Relaxed crystal structures

Cr3Ge (P4/mmm), relaxed in r2SCAN:
{"group": "P4/mmm", "cell": {"a": 4.069, "c": 3.394}, "sites": [["Cr", "1a", 0, 0, 0], ["Cr", "2e", 0, 0.5, 0.5], ["Ge", "1c", 0.5, 0.5, 0]]}
